Relaxed surfaces of FeO3 (I222)

Miller indices refer to the conventional cell with roughly a = 4.5 Å, b = 4.7 Å, c = 10.3 Å. A slab's termination, or an adsorbate's site, needn't be the most stable one. Unless it was free, the lattice is the bulk crystal's, which may come from another functional.

A (110) slab (8 Fe and 24 O atoms, net moment 4 μB), relaxed in r2SCAN+U:
32
Lattice="6.0907 0 0 -2.7088 5.4552 0 0 0 26.875" pbc="T T F"
O -0.936 2.972 7.635
O 3.765 0.002 7.688
O 2.318 2.732 7.886
Fe 4.032 1.728 8.304
Fe 0.11 4.126 8.514
O 1.708 3.025 9.003
O 2.564 0.486 9.628
O 4.6 2.19 10.192
O -0.736 3.41 10.307
O 2.817 0.295 10.951
O 3.002 5.061 11.31
Fe 4.487 1.052 11.823
Fe -1.261 4.537 11.847
O 0.218 0.538 12.339
O 4.409 2.816 12.726
O 0.023 4.702 13.391
O 3.485 0.46 13.484
O 4.415 2.826 14.149
O 1.21 2.138 14.536
Fe 3.061 1.684 15.028
Fe -0.061 3.54 15.052
O 1.779 3.087 15.565
O -0.125 5.373 15.924
O 4.303 1.715 16.568
O -1.03 2.933 16.683
O 2.3 0.06 17.247
O 3.026 5.152 17.872
Fe 4.039 0.638 18.361
Fe -0.869 3.647 18.571
O 3.561 4.736 18.989
O 4.607 2.088 19.24
O 0.558 4.654 19.187

A (001) slab (12 Fe and 36 O atoms, net moment 2 μB), relaxed in r2SCAN+U:
48
Lattice="4.6662 0 0 0 8.8143 0 0 0 29.67" pbc="T T F"
O 0.218 8.207 7.045
O 4.449 0.633 7.051
Fe 4.655 0 8.971
Fe 4.66 4.398 9.263
O 1.857 0.546 9.379
O 2.801 3.847 9.375
O 1.849 4.952 9.367
O 2.781 8.271 9.36
O 4.119 6.17 9.812
O 0.514 2.645 9.885
O 4.184 1.619 10.007
O 0.456 7.181 9.992
Fe 2.347 2.188 10.442
Fe 2.299 6.621 10.419
O 2.318 5.85 12.23
O 2.427 7.36 12.235
O 2.237 1.454 12.261
O 2.366 2.963 12.25
Fe 2.339 6.614 14.047
Fe 2.333 2.206 14.068
O 0.496 6.096 14.647
O 0.495 1.693 14.678
O 4.175 2.723 14.661
O 4.177 7.128 14.662
O 2.829 0.518 15.032
O 1.843 3.895 15.03
O 2.828 4.926 15.009
O 1.844 8.301 15.01
Fe 4.666 4.413 15.621
Fe 0.006 8.813 15.629
O 4.642 0.756 17.447
O 0.028 3.655 17.438
O 4.576 5.164 17.43
O 0.096 8.062 17.438
Fe 0.031 4.427 19.247
Fe 4.648 8.798 19.257
O 1.873 4.995 19.673
O 2.809 8.232 19.7
O 1.81 0.439 19.834
O 2.869 3.973 19.824
O 4.196 1.656 20.303
O 0.483 2.76 20.3
O 4.211 6.067 20.317
O 0.47 7.155 20.319
Fe 2.339 2.208 20.413
Fe 2.339 6.606 20.724
O 2.112 5.958 22.622
O 2.552 7.201 22.639
